Relaxed point defects in ScGa15N16 (I-43m)

Each is one defect in a periodic cell, named by the atoms that it adds and removes. Nearby atoms may have rearranged, and its site needn't be the most stable one. Unless it was free, the lattice is the bulk crystal's, which may come from another functional.

One Sc vacancy (Ga60N64Sc3, charge -3), relaxed in r2SCAN:
127
Lattice="-9.0431 -9.0431 0 -9.0431 0 -9.0431 0 -9.0431 -9.0431" pbc="T T T"
Ga -15.866 -15.867 -18.061
Ga -13.564 -13.565 -18.083
Ga -11.261 -11.263 -18.062
N -14.68 -14.681 -16.964
N -12.447 -12.449 -16.965
N -16.871 -16.873 -16.873
N -10.254 -10.256 -16.877
Ga -15.866 -18.061 -15.867
Ga -18.06 -15.867 -15.868
Ga -9.069 -11.263 -15.869
Ga -11.261 -9.07 -15.869
N -12.375 -14.755 -14.754
N -14.753 -12.375 -14.755
N -14.679 -16.963 -14.681
N -16.961 -14.681 -14.68
N -10.166 -12.45 -14.682
N -12.448 -10.168 -14.682
N -7.919 -10.168 -14.695
N -10.166 -7.92 -14.695
Ga -13.564 -18.083 -13.565
Ga -18.081 -13.565 -13.565
Sc -13.565 -13.565 -13.556
Ga -9.047 -13.566 -13.565
Ga -11.285 -11.287 -13.577
Ga -6.806 -11.28 -13.585
Ga -13.564 -9.049 -13.565
Ga -9.043 -9.044 -13.587
Ga -11.28 -6.807 -13.585
Ga -6.799 -6.801 -13.576
N -12.446 -16.965 -12.448
N -14.756 -14.758 -12.371
N -10.165 -14.683 -12.448
N -16.963 -12.447 -12.448
N -12.371 -12.372 -12.372
N -7.903 -12.444 -12.445
N -14.683 -10.166 -12.447
N -10.162 -10.163 -12.431
N -5.642 -10.184 -12.444
N -12.443 -7.904 -12.445
N -7.924 -7.925 -12.431
N -10.183 -5.643 -12.445
Ga -11.261 -18.062 -11.263
Ga -9.068 -15.869 -11.262
Ga -11.284 -13.577 -11.285
Ga -6.807 -13.584 -11.28
Ga -18.061 -11.262 -11.262
Ga -13.576 -11.284 -11.285
Ga -9.036 -11.325 -11.325
Ga -4.503 -11.279 -11.28
Ga -15.869 -9.069 -11.261
Ga -6.762 -9.051 -11.326
Ga -11.324 -9.037 -11.326
Ga -13.583 -6.808 -11.28
Ga -9.049 -6.763 -11.326
Ga -4.509 -6.804 -11.285
Ga -11.278 -4.504 -11.281
Ga -6.802 -4.511 -11.285
N -10.252 -16.879 -10.255
N -16.877 -10.254 -10.255
N -12.447 -14.683 -10.168
N -7.919 -14.694 -10.167
N -14.682 -12.448 -10.168
N -10.16 -12.431 -10.162
N -5.642 -12.445 -10.185
N -12.429 -10.161 -10.162
N -7.856 -10.231 -10.232
N -3.392 -10.168 -10.167
N -14.693 -7.92 -10.167
N -10.23 -7.856 -10.232
N -5.656 -7.926 -10.162
N -7.925 -5.658 -10.162
N -12.444 -5.643 -10.185
N -10.167 -3.394 -10.167
Ga -11.26 -15.87 -9.07
Ga -15.869 -11.262 -9.069
Ga -6.76 -11.326 -9.051
Ga -11.325 -6.761 -9.051
Ga -13.564 -13.566 -9.049
Ga -9.042 -13.587 -9.043
Ga -11.325 -11.327 -9.038
Ga -13.585 -9.043 -9.042
Sc -9.044 -9.043 -9.036
Ga -4.5 -9.044 -9.043
Ga -6.76 -6.762 -9.038
Ga -9.043 -4.502 -9.043
N -10.167 -14.695 -7.919
N -12.444 -12.445 -7.905
N -7.922 -12.431 -7.924
N -14.693 -10.168 -7.919
N -10.233 -10.235 -7.854
N -5.656 -10.164 -7.924
N -12.429 -7.924 -7.924
N -7.852 -7.853 -7.854
N -3.392 -7.92 -7.919
N -10.163 -5.657 -7.924
N -5.641 -5.643 -7.905
N -7.919 -3.394 -7.919
Ga -11.281 -13.585 -6.807
Ga -6.798 -13.576 -6.8
Ga -13.583 -11.282 -6.807
Ga -9.049 -11.328 -6.761
Ga -4.51 -11.288 -6.801
Ga -11.327 -9.051 -6.76
Ga -6.759 -9.038 -6.761
Ga -13.575 -6.799 -6.8
Ga -9.036 -6.76 -6.761
Ga -4.502 -6.806 -6.807
Ga -11.287 -4.511 -6.8
Ga -6.804 -4.503 -6.807
N -7.924 -10.163 -5.658
N -10.162 -7.925 -5.658
N -3.335 -5.709 -5.71
N -5.708 -3.336 -5.71
N -10.183 -12.446 -5.642
N -12.445 -10.184 -5.642
N -5.641 -7.904 -5.642
N -7.902 -5.642 -5.642
Ga -11.28 -11.281 -4.504
Ga -6.801 -11.285 -4.511
Ga -9.043 -9.044 -4.502
Ga -11.285 -6.802 -4.511
Ga -6.806 -6.807 -4.505
Sc -4.522 -4.522 -4.516
N -10.167 -10.168 -3.395
N -7.919 -7.92 -3.394
N -5.71 -5.712 -3.334
N -3.332 -3.333 -3.334

One Sc vacancy (Ga60N64Sc3, charge -2, atomic moments summing to 0.7 μB), loosely relaxed in r2SCAN:
127
Lattice="-9.0431 -9.0431 0 -9.0431 0 -9.0431 0 -9.0431 -9.0431" pbc="T T T"
N -14.687 -14.689 -16.963
N -12.442 -12.444 -16.963
N -16.859 -16.861 -16.856
N -10.275 -10.274 -16.852
Ga -18.081 -15.85 -15.853
Ga -11.282 -9.049 -15.851
N -12.375 -14.755 -14.755
N -14.754 -12.375 -14.756
N -14.685 -16.961 -14.688
N -16.959 -14.687 -14.688
N -10.169 -12.445 -14.688
N -12.444 -10.171 -14.687
N -7.92 -10.167 -14.696
N -10.166 -7.922 -14.695
Sc -13.565 -13.564 -13.555
Ga -11.285 -11.287 -13.571
Ga -6.803 -11.283 -13.581
Ga -13.565 -9.046 -13.565
Ga -9.042 -9.044 -13.578
Ga -11.283 -6.804 -13.581
Ga -6.799 -6.802 -13.571
N -12.445 -16.963 -12.447
N -14.757 -14.759 -12.373
N -10.167 -14.686 -12.446
N -16.962 -12.446 -12.447
N -12.37 -12.372 -12.372
N -7.903 -12.444 -12.445
N -14.683 -10.168 -12.447
N -10.161 -10.163 -12.432
N -5.642 -10.183 -12.445
N -12.443 -7.905 -12.445
N -7.923 -7.925 -12.432
N -10.182 -5.643 -12.445
Ga -11.268 -18.07 -11.272
Ga -9.061 -15.863 -11.272
Ga -11.283 -13.573 -11.285
Ga -6.806 -13.582 -11.282
Ga -18.064 -11.266 -11.269
Ga -13.573 -11.284 -11.285
Ga -9.035 -11.324 -11.324
Ga -4.505 -11.28 -11.282
Ga -15.863 -9.066 -11.269
Ga -6.762 -9.051 -11.324
Ga -11.323 -9.037 -11.325
Ga -13.581 -6.808 -11.283
Ga -9.049 -6.763 -11.325
Ga -4.513 -6.803 -11.286
Ga -11.278 -4.505 -11.283
Ga -6.802 -4.514 -11.285
N -10.259 -16.872 -10.255
N -12.446 -14.684 -10.17
N -7.922 -14.697 -10.167
N -14.682 -12.447 -10.17
N -10.161 -12.431 -10.163
N -5.641 -12.445 -10.184
N -16.877 -10.252 -10.249
N -12.428 -10.162 -10.163
N -7.855 -10.232 -10.233
N -3.39 -10.164 -10.166
N -14.694 -7.924 -10.167
N -10.23 -7.855 -10.234
N -5.656 -7.925 -10.163
N -7.924 -5.657 -10.163
N -12.444 -5.642 -10.185
N -10.163 -3.391 -10.167
Ga -11.274 -15.856 -9.064
Ga -15.858 -11.271 -9.068
Ga -6.762 -11.325 -9.052
Ga -11.324 -6.762 -9.052
Ga -13.564 -13.565 -9.048
Ga -9.044 -13.58 -9.044
Ga -11.324 -11.326 -9.037
Ga -13.578 -9.045 -9.044
Sc -9.043 -9.043 -9.036
Ga -4.507 -9.043 -9.044
Ga -15.854 -6.814 -9.041
Ga -6.76 -6.761 -9.037
Ga -9.041 -4.508 -9.044
Ga -11.275 -2.233 -9.04
N -10.168 -14.695 -7.921
N -12.444 -12.446 -7.905
N -7.923 -12.431 -7.925
N -14.693 -10.17 -7.922
N -10.234 -10.236 -7.853
N -5.656 -10.163 -7.925
N -12.428 -7.925 -7.925
N -7.85 -7.852 -7.853
N -3.392 -7.919 -7.921
N -10.161 -5.658 -7.925
N -5.641 -5.642 -7.905
N -7.917 -3.392 -7.922
Ga -11.284 -13.581 -6.805
Ga -6.799 -13.569 -6.802
Ga -13.58 -11.285 -6.806
Ga -9.05 -11.327 -6.761
Ga -4.518 -11.287 -6.802
Ga -11.325 -9.052 -6.761
Ga -15.848 -9.04 -6.811
Ga -6.76 -9.036 -6.761
Ga -13.567 -6.801 -6.802
Ga -9.034 -6.761 -6.761
Ga -4.506 -6.803 -6.805
Ga -11.286 -4.519 -6.802
Ga -6.802 -4.506 -6.806
Ga -9.047 -2.238 -6.81
N -7.924 -10.162 -5.658
N -10.161 -7.925 -5.658
N -3.334 -5.709 -5.71
N -5.708 -3.335 -5.71
N -10.183 -12.446 -5.642
N -12.445 -10.184 -5.642
N -5.64 -7.904 -5.642
N -7.902 -5.641 -5.642
Ga -9.041 -13.565 -4.523
Ga -11.28 -11.282 -4.505
Ga -6.802 -11.285 -4.515
Ga -13.564 -9.043 -4.523
Ga -9.042 -9.044 -4.505
Ga -11.284 -6.803 -4.516
Ga -6.805 -6.806 -4.505
Ga -9.044 -4.523 -4.522
Sc -4.522 -4.521 -4.515
N -10.165 -10.167 -3.392
N -7.919 -7.921 -3.391
N -5.711 -5.712 -3.332
N -3.331 -3.332 -3.332
Ga -4.521 -4.523 -0.001

One Ga vacancy (Ga59N64Sc4, charge -3), relaxed in r2SCAN:
127
Lattice="-9.0431 -9.0431 0 -9.0431 0 -9.0431 0 -9.0431 -9.0431" pbc="T T T"
Ga -13.603 -13.602 -18.055
Ga -11.296 -11.295 -18.076
N -12.418 -12.416 -16.967
N -14.617 -14.617 -16.872
N -10.205 -10.204 -16.922
N -16.999 -16.998 -16.777
Ga -15.826 -18.054 -15.824
Ga -18.054 -15.825 -15.824
Ga -9.04 -11.287 -15.818
Ga -11.288 -9.038 -15.817
N -12.355 -14.759 -14.753
N -14.76 -12.353 -14.754
N -14.673 -16.958 -14.674
N -16.958 -14.673 -14.674
N -10.17 -12.433 -14.701
N -12.434 -10.168 -14.701
N -7.913 -10.182 -14.667
N -10.183 -7.911 -14.667
Ga -18.084 -13.569 -13.569
Sc -13.574 -13.571 -13.597
Ga -9.045 -13.556 -13.56
Ga -11.287 -11.285 -13.568
Ga -6.801 -11.295 -13.562
Ga -13.557 -9.044 -13.56
Ga -9.046 -9.044 -13.573
Ga -4.526 -9.04 -13.568
Ga -11.297 -6.8 -13.561
Ga -6.801 -6.801 -13.581
N -10.199 -14.681 -12.476
N -7.905 -12.436 -12.453
N -14.682 -10.197 -12.476
N -12.438 -7.905 -12.452
N -12.446 -16.955 -12.449
N -14.757 -14.756 -12.379
N -16.955 -12.445 -12.449
N -12.382 -12.38 -12.394
N -10.167 -10.165 -12.428
N -5.634 -10.18 -12.437
N -7.922 -7.921 -12.429
N -10.181 -5.633 -12.438
Ga -11.312 -18.064 -11.315
Ga -9.029 -15.773 -11.305
Ga -11.278 -13.554 -11.298
Ga -18.065 -11.312 -11.315
Ga -13.556 -11.276 -11.297
Ga -9.038 -11.337 -11.319
Ga -4.516 -11.293 -11.27
Ga -6.769 -9.057 -11.324
Ga -15.774 -9.029 -11.304
Ga -11.338 -9.038 -11.319
Ga -9.058 -6.768 -11.325
Ga -4.525 -6.797 -11.295
Ga -11.294 -4.516 -11.27
Ga -6.798 -4.525 -11.295
Ga -6.829 -13.623 -11.241
Ga -13.624 -6.827 -11.24
N -10.254 -16.873 -10.255
N -16.875 -10.253 -10.254
N -12.45 -14.68 -10.182
N -8.015 -14.635 -10.24
N -14.681 -12.449 -10.182
N -10.184 -12.418 -10.16
N -5.638 -12.445 -10.181
N -12.419 -10.183 -10.159
N -7.857 -10.23 -10.231
N -3.385 -10.155 -10.166
N -14.637 -8.014 -10.239
N -10.231 -7.856 -10.231
N -5.656 -7.922 -10.165
N -7.924 -5.655 -10.165
N -12.445 -5.636 -10.181
N -10.156 -3.384 -10.166
Ga -11.305 -15.799 -9.056
Ga -9.015 -13.605 -9.068
Ga -15.801 -11.304 -9.056
Ga -6.769 -11.344 -9.053
Ga -13.606 -9.014 -9.068
Ga -11.345 -6.768 -9.052
Ga -13.562 -13.561 -9.047
Ga -11.326 -11.326 -9.038
Sc -9.056 -9.053 -9.035
Ga -4.516 -9.042 -9.041
Ga -6.767 -6.765 -9.037
Ga -9.044 -4.515 -9.041
N -10.174 -14.693 -7.911
N -12.449 -12.449 -7.9
N -7.932 -12.428 -7.92
N -14.694 -10.173 -7.911
N -5.658 -10.161 -7.929
N -12.428 -7.932 -7.92
N -7.855 -7.854 -7.857
N -3.386 -7.916 -7.926
N -10.163 -5.657 -7.929
N -5.643 -5.642 -7.91
N -7.917 -3.385 -7.925
N -10.24 -10.24 -7.845
Ga -11.286 -13.58 -6.799
Ga -6.776 -13.598 -6.842
Ga -13.58 -11.285 -6.8
Ga -9.05 -11.336 -6.771
Ga -4.524 -11.296 -6.806
Ga -11.336 -9.049 -6.771
Ga -6.765 -9.041 -6.764
Ga -13.598 -6.776 -6.841
Ga -9.042 -6.763 -6.763
Ga -4.51 -6.8 -6.794
Ga -11.298 -4.523 -6.806
Ga -6.801 -4.509 -6.795
N -7.934 -10.163 -5.663
N -10.164 -7.933 -5.663
N -3.342 -5.704 -5.705
N -5.705 -3.341 -5.706
N -10.185 -12.444 -5.635
N -12.444 -10.184 -5.635
N -5.644 -7.909 -5.645
N -7.91 -5.642 -5.645
Ga -11.286 -11.286 -4.506
Ga -6.798 -11.286 -4.54
Ga -9.04 -9.039 -4.517
Ga -11.287 -6.797 -4.54
Ga -6.803 -6.802 -4.497
Sc -4.526 -4.523 -4.494
N -10.163 -10.162 -3.386
N -7.932 -7.931 -3.397
N -5.711 -5.711 -3.341
N -3.324 -3.323 -3.321
Sc -8.955 -8.952 -0.016

One Ga vacancy (Ga59N64Sc4, charge -2, atomic moments summing to 0.7 μB), loosely relaxed in r2SCAN:
127
Lattice="-9.0431 -9.0431 0 -9.0431 0 -9.0431 0 -9.0431 -9.0431" pbc="T T T"
Ga -11.295 -11.294 -18.078
N -12.433 -12.432 -16.969
N -10.208 -10.208 -16.92
N -16.973 -16.972 -16.787
N -14.551 -14.549 -16.795
Ga -15.832 -18.06 -15.827
Ga -18.061 -15.831 -15.826
Ga -9.044 -11.293 -15.817
Ga -11.294 -9.042 -15.817
N -12.367 -14.763 -14.762
N -14.764 -12.364 -14.762
N -14.678 -16.962 -14.671
N -16.963 -14.676 -14.671
N -10.176 -12.441 -14.701
N -12.441 -10.175 -14.701
N -7.916 -10.181 -14.675
N -10.183 -7.914 -14.675
Sc -13.572 -13.568 -13.581
Ga -9.045 -13.558 -13.56
Ga -11.288 -11.287 -13.567
Ga -6.807 -11.294 -13.569
Ga -13.559 -9.044 -13.56
Ga -9.05 -9.049 -13.576
Ga -4.525 -9.049 -13.56
Ga -11.296 -6.805 -13.569
Ga -6.804 -6.803 -13.57
N -10.194 -14.687 -12.47
N -7.902 -12.438 -12.456
N -14.687 -10.195 -12.471
N -12.438 -7.902 -12.457
N -12.446 -16.955 -12.448
N -14.757 -14.757 -12.379
N -16.956 -12.445 -12.448
N -12.381 -12.381 -12.391
N -10.168 -10.167 -12.429
N -5.64 -10.182 -12.439
N -7.926 -7.924 -12.432
N -10.184 -5.638 -12.439
Ga -11.309 -18.066 -11.313
Ga -9.02 -15.781 -11.296
Ga -11.276 -13.555 -11.295
Ga -6.825 -13.615 -11.26
Ga -18.066 -11.307 -11.313
Ga -13.555 -11.275 -11.295
Ga -9.042 -11.342 -11.324
Ga -4.515 -11.286 -11.279
Ga -6.772 -9.057 -11.324
Ga -15.779 -9.021 -11.296
Ga -11.343 -9.041 -11.324
Ga -13.617 -6.827 -11.259
Ga -9.059 -6.77 -11.324
Ga -4.526 -6.798 -11.292
Ga -11.288 -4.514 -11.279
Ga -6.799 -4.525 -11.291
N -10.246 -16.874 -10.249
N -12.449 -14.68 -10.183
N -8.009 -14.616 -10.244
N -14.681 -12.448 -10.183
N -10.182 -12.422 -10.156
N -5.642 -12.445 -10.184
N -16.875 -10.247 -10.249
N -12.422 -10.182 -10.156
N -7.858 -10.237 -10.234
N -3.386 -10.157 -10.165
N -14.618 -8.01 -10.244
N -10.238 -7.856 -10.234
N -5.658 -7.924 -10.167
N -7.925 -5.656 -10.167
N -12.447 -5.641 -10.183
N -10.159 -3.385 -10.165
Ga -11.31 -15.801 -9.056
Ga -9.024 -13.603 -9.067
Ga -15.802 -11.309 -9.056
Ga -6.771 -11.336 -9.055
Ga -13.605 -9.022 -9.069
Ga -11.337 -6.769 -9.055
Ga -13.563 -13.562 -9.046
Ga -11.328 -11.327 -9.043
Sc -9.054 -9.051 -9.04
Ga -4.518 -9.041 -9.043
Ga -6.767 -6.766 -9.038
Ga -9.043 -4.516 -9.042
N -10.172 -14.695 -7.913
N -12.448 -12.447 -7.903
N -7.936 -12.429 -7.923
N -14.696 -10.171 -7.914
N -10.241 -10.24 -7.85
N -5.659 -10.164 -7.93
N -12.43 -7.934 -7.923
N -7.856 -7.855 -7.858
N -3.388 -7.919 -7.926
N -10.165 -5.658 -7.929
N -5.644 -5.643 -7.912
N -7.92 -3.387 -7.925
Ga -11.288 -13.579 -6.801
Ga -6.838 -13.559 -6.797
Ga -13.58 -11.286 -6.802
Ga -9.058 -11.327 -6.769
Ga -4.527 -11.29 -6.806
Ga -11.328 -9.057 -6.769
Ga -6.766 -9.039 -6.765
Ga -13.562 -6.837 -6.799
Ga -9.04 -6.765 -6.765
Ga -4.512 -6.8 -6.797
Ga -11.291 -4.526 -6.806
Ga -6.801 -4.511 -6.797
N -7.932 -10.165 -5.662
N -10.166 -7.931 -5.662
N -3.34 -5.707 -5.709
N -5.708 -3.338 -5.71
N -10.183 -12.444 -5.636
N -12.446 -10.182 -5.636
N -5.644 -7.912 -5.646
N -7.912 -5.643 -5.645
Ga -11.286 -11.285 -4.508
Ga -6.801 -11.282 -4.532
Ga -9.039 -9.038 -4.515
Ga -11.283 -6.8 -4.532
Ga -6.802 -6.801 -4.503
Sc -4.524 -4.521 -4.504
Ga -0.007 -4.523 -4.517
N -10.163 -10.162 -3.387
N -7.928 -7.927 -3.394
N -5.709 -5.709 -3.344
N -3.326 -3.324 -3.322
Sc -8.957 -8.956 -0.012
Ga -4.526 -4.525 -0.026

One interstitial N atom (Ga60N65Sc4, charge +1, atomic moments summing to 1.5 μB), loosely relaxed in r2SCAN:
129
Lattice="-9.0431 -9.0431 0 -9.0431 0 -9.0431 0 -9.0431 -9.0431" pbc="T T T"
N -14.671 -14.698 -16.969
N -12.43 -12.458 -16.969
N -16.9 -16.892 -16.901
N -10.236 -10.229 -16.901
Ga -18.068 -15.804 -15.809
Ga -11.324 -9.061 -15.809
N -12.368 -14.762 -14.767
N -14.744 -12.385 -14.765
N -14.674 -16.964 -14.7
N -16.94 -14.694 -14.694
N -10.165 -12.455 -14.7
N -12.434 -10.19 -14.694
N -7.914 -10.171 -14.726
N -10.139 -7.946 -14.698
Sc -13.555 -13.574 -13.569
Ga -11.274 -11.305 -13.571
Ga -6.806 -11.279 -13.597
Ga -13.542 -9.06 -13.572
Ga -8.998 -9.087 -13.568
Ga -6.781 -6.812 -13.571
Ga -9.027 -4.544 -13.572
Ga -11.045 -7.04 -13.292
N -12.436 -16.962 -12.462
N -10.167 -14.693 -12.462
N -7.888 -12.46 -12.463
N -16.953 -12.445 -12.467
N -14.684 -10.176 -12.466
N -5.626 -10.197 -12.462
N -14.753 -14.764 -12.385
N -12.365 -12.375 -12.384
N -10.14 -10.187 -12.441
N -12.421 -8.005 -12.376
N -7.898 -7.946 -12.441
N -10.078 -5.665 -12.373
Ga -11.276 -13.564 -11.308
Ga -6.808 -13.588 -11.276
Ga -13.561 -11.286 -11.311
Ga -9.01 -11.339 -11.332
Ga -4.498 -11.278 -11.276
Ga -11.286 -9.111 -11.274
Ga -6.746 -9.076 -11.332
Ga -13.557 -6.821 -11.291
Ga -8.973 -6.8 -11.273
Ga -4.521 -6.81 -11.308
Ga -11.264 -4.529 -11.291
Ga -6.8 -4.525 -11.311
N -16.899 -10.23 -10.251
N -10.231 -16.898 -10.245
N -12.442 -14.687 -10.196
N -7.92 -14.717 -10.171
N -5.627 -12.459 -10.189
N -14.694 -12.435 -10.212
N -10.147 -12.442 -10.18
N -7.835 -10.251 -10.244
N -12.439 -10.179 -10.17
N -3.369 -10.165 -10.17
N -14.697 -7.934 -10.174
N -10.199 -7.886 -10.229
N -5.643 -7.939 -10.18
N -12.424 -5.662 -10.198
N -7.905 -5.647 -10.169
N -10.152 -3.389 -10.173
Ga -11.321 -15.809 -9.076
Ga -13.576 -13.552 -9.096
Ga -9.016 -13.573 -9.07
Ga -15.811 -11.318 -9.073
Ga -11.304 -11.298 -9.088
Ga -6.75 -11.336 -9.059
Ga -4.513 -9.07 -9.069
Ga -13.564 -9.046 -9.057
Ga -11.302 -6.783 -9.063
Ga -6.786 -6.781 -9.086
Ga -13.544 -4.542 -9.059
Ga -9.039 -4.523 -9.056
Sc -9.015 -9.071 -9.03
Ga -15.8 -6.78 -9.045
Ga -11.306 -2.286 -9.045
N -12.46 -12.39 -7.998
N -5.694 -5.626 -7.997
N -10.158 -14.702 -7.939
N -7.91 -12.446 -7.931
N -10.223 -10.256 -7.861
N -14.704 -10.158 -7.946
N -5.639 -10.176 -7.931
N -12.419 -7.935 -7.939
N -7.83 -7.862 -7.86
N -3.383 -7.928 -7.938
N -10.15 -5.666 -7.939
N -7.927 -3.382 -7.946
Ga -11.196 -13.403 -6.989
Ga -4.683 -6.891 -6.987
Ga -6.777 -13.572 -6.81
Ga -13.576 -11.276 -6.832
Ga -9.024 -11.325 -6.774
Ga -4.513 -11.309 -6.81
Ga -11.313 -9.06 -6.781
Ga -6.761 -9.063 -6.773
Ga -15.801 -9.035 -6.787
Ga -13.542 -6.808 -6.812
Ga -9.025 -6.773 -6.781
Ga -11.278 -4.544 -6.812
Ga -6.809 -4.509 -6.832
Ga -9.051 -2.285 -6.787
N -3.567 -5.478 -6.164
N -5.731 -3.311 -5.764
N -10.176 -12.463 -5.654
N -12.438 -10.193 -5.663
N -7.915 -10.172 -5.666
N -10.154 -7.932 -5.675
N -5.623 -7.911 -5.653
N -7.893 -5.648 -5.663
N -3.221 -5.796 -4.963
Ga -11.283 -11.287 -4.525
Ga -6.791 -11.295 -4.542
Ga -13.551 -9.054 -4.541
Ga -9.038 -9.048 -4.536
Ga -11.278 -6.808 -4.548
Ga -6.799 -6.804 -4.525
Ga -9.031 -4.535 -4.541
Sc -4.656 -4.387 -4.399
N -10.156 -10.167 -3.407
N -7.919 -7.93 -3.407
N -5.726 -5.74 -3.315
N -3.303 -3.316 -3.315
Ga -9.03 -11.322 -2.292
Ga -6.764 -9.056 -2.292
Ga -11.308 -9.039 -2.295
Ga -9.047 -6.777 -2.295
Sc -9.04 -9.045 -0.007

One interstitial N atom (Ga60N65Sc4, charge +3), loosely relaxed in r2SCAN:
129
Lattice="-9.0431 -9.0431 0 -9.0431 0 -9.0431 0 -9.0431 -9.0431" pbc="T T T"
N -14.664 -14.704 -16.978
N -12.424 -12.465 -16.978
N -16.889 -16.906 -16.908
N -10.222 -10.239 -16.908
Ga -15.805 -13.58 -15.858
Ga -13.548 -11.323 -15.858
Ga -18.041 -15.816 -15.82
Ga -11.313 -9.087 -15.82
N -12.357 -14.773 -14.774
N -14.736 -12.391 -14.774
N -7.952 -10.132 -14.769
N -14.663 -16.975 -14.705
N -16.931 -14.701 -14.704
N -10.154 -12.466 -14.705
N -12.427 -10.197 -14.703
N -10.157 -7.928 -14.721
Ga -15.807 -15.855 -13.582
Ga -18.037 -13.581 -13.581
Sc -13.545 -13.583 -13.58
Ga -15.815 -11.313 -13.581
Ga -11.273 -11.322 -13.583
Ga -6.902 -11.183 -13.635
Ga -13.548 -9.091 -13.581
Ga -9.022 -9.064 -13.572
Ga -11.07 -7.015 -13.349
N -12.424 -16.975 -12.466
N -10.154 -14.705 -12.466
N -16.938 -12.457 -12.46
N -7.849 -12.474 -12.474
N -14.671 -10.19 -12.46
N -10.143 -10.188 -12.457
N -5.611 -10.236 -12.474
N -7.897 -7.942 -12.457
N -14.738 -14.774 -12.392
N -12.355 -12.389 -12.392
N -12.439 -7.941 -12.45
N -10.143 -5.646 -12.45
Ga -13.548 -15.857 -11.323
Ga -15.817 -13.578 -11.316
Ga -11.271 -13.58 -11.323
Ga -18.06 -11.331 -11.334
Ga -13.551 -11.312 -11.315
Ga -9.014 -11.335 -11.338
Ga -15.799 -9.07 -11.334
Ga -11.295 -9.092 -11.307
Ga -6.75 -9.071 -11.338
Ga -13.557 -6.817 -11.285
Ga -8.993 -6.79 -11.307
Ga -11.269 -4.529 -11.285
Ga -6.903 -13.639 -11.186
Ga -4.447 -11.182 -11.186
N -7.831 -10.254 -10.257
N -10.211 -7.874 -10.264
N -10.22 -16.908 -10.239
N -12.427 -14.701 -10.2
N -14.671 -12.458 -10.195
N -10.142 -12.455 -10.19
N -5.61 -12.476 -10.242
N -16.881 -10.249 -10.249
N -12.429 -10.184 -10.188
N -14.683 -7.945 -10.179
N -5.631 -7.944 -10.19
N -12.42 -5.666 -10.203
N -7.902 -5.656 -10.187
N -10.141 -3.403 -10.179
N -7.954 -14.767 -10.132
N -3.319 -10.131 -10.133
Ga -11.311 -15.817 -9.089
Ga -13.549 -13.58 -9.095
Ga -9.021 -13.572 -9.066
Ga -15.796 -11.333 -9.071
Ga -11.297 -11.305 -9.098
Ga -6.747 -11.338 -9.076
Sc -18.068 -9.061 -9.057
Ga -13.549 -9.058 -9.059
Sc -9.025 -9.06 -9.057
Ga -4.514 -9.064 -9.066
Ga -11.298 -6.788 -9.065
Ga -6.781 -6.788 -9.098
Ga -13.532 -4.553 -9.06
Ga -9.029 -4.537 -9.059
Ga -15.778 -6.808 -9.034
Ga -11.278 -2.307 -9.033
N -10.157 -14.718 -7.93
N -7.895 -12.455 -7.945
N -12.44 -12.448 -7.946
N -10.213 -10.265 -7.876
N -14.682 -10.179 -7.944
N -5.63 -10.19 -7.945
N -12.409 -7.945 -7.946
N -7.821 -7.871 -7.875
N -3.367 -7.928 -7.93
N -10.142 -5.677 -7.946
N -5.638 -5.645 -7.946
N -7.908 -3.404 -7.945
Ga -11.068 -13.344 -7.021
Ga -4.741 -7.018 -7.022
Ga -13.555 -11.284 -6.818
Ga -8.991 -11.307 -6.792
Ga -11.299 -9.063 -6.79
Ga -6.778 -9.094 -6.792
Ga -15.776 -9.03 -6.809
Ga -13.528 -6.815 -6.818
Ga -9.023 -6.787 -6.789
Ga -11.271 -4.558 -6.818
Ga -6.802 -4.53 -6.818
Ga -9.055 -2.309 -6.809
N -3.284 -5.756 -5.783
N -5.74 -3.302 -5.756
N -12.421 -10.2 -5.667
N -7.9 -10.186 -5.661
N -10.141 -7.945 -5.68
N -7.886 -5.664 -5.667
N -10.142 -12.45 -5.648
N -5.636 -7.942 -5.648
N -3.939 -5.105 -5.108
Ga -13.533 -9.057 -4.554
Ga -11.269 -6.817 -4.56
Ga -9.029 -4.553 -4.554
Ga -11.269 -11.283 -4.532
Ga -9.028 -9.058 -4.538
Ga -6.803 -6.816 -4.531
Sc -5.123 -3.92 -3.909
N -10.142 -10.178 -3.407
N -7.908 -7.945 -3.406
N -5.748 -5.762 -3.298
N -3.281 -3.295 -3.298
Ga -11.276 -9.031 -2.308
Ga -9.055 -6.809 -2.308
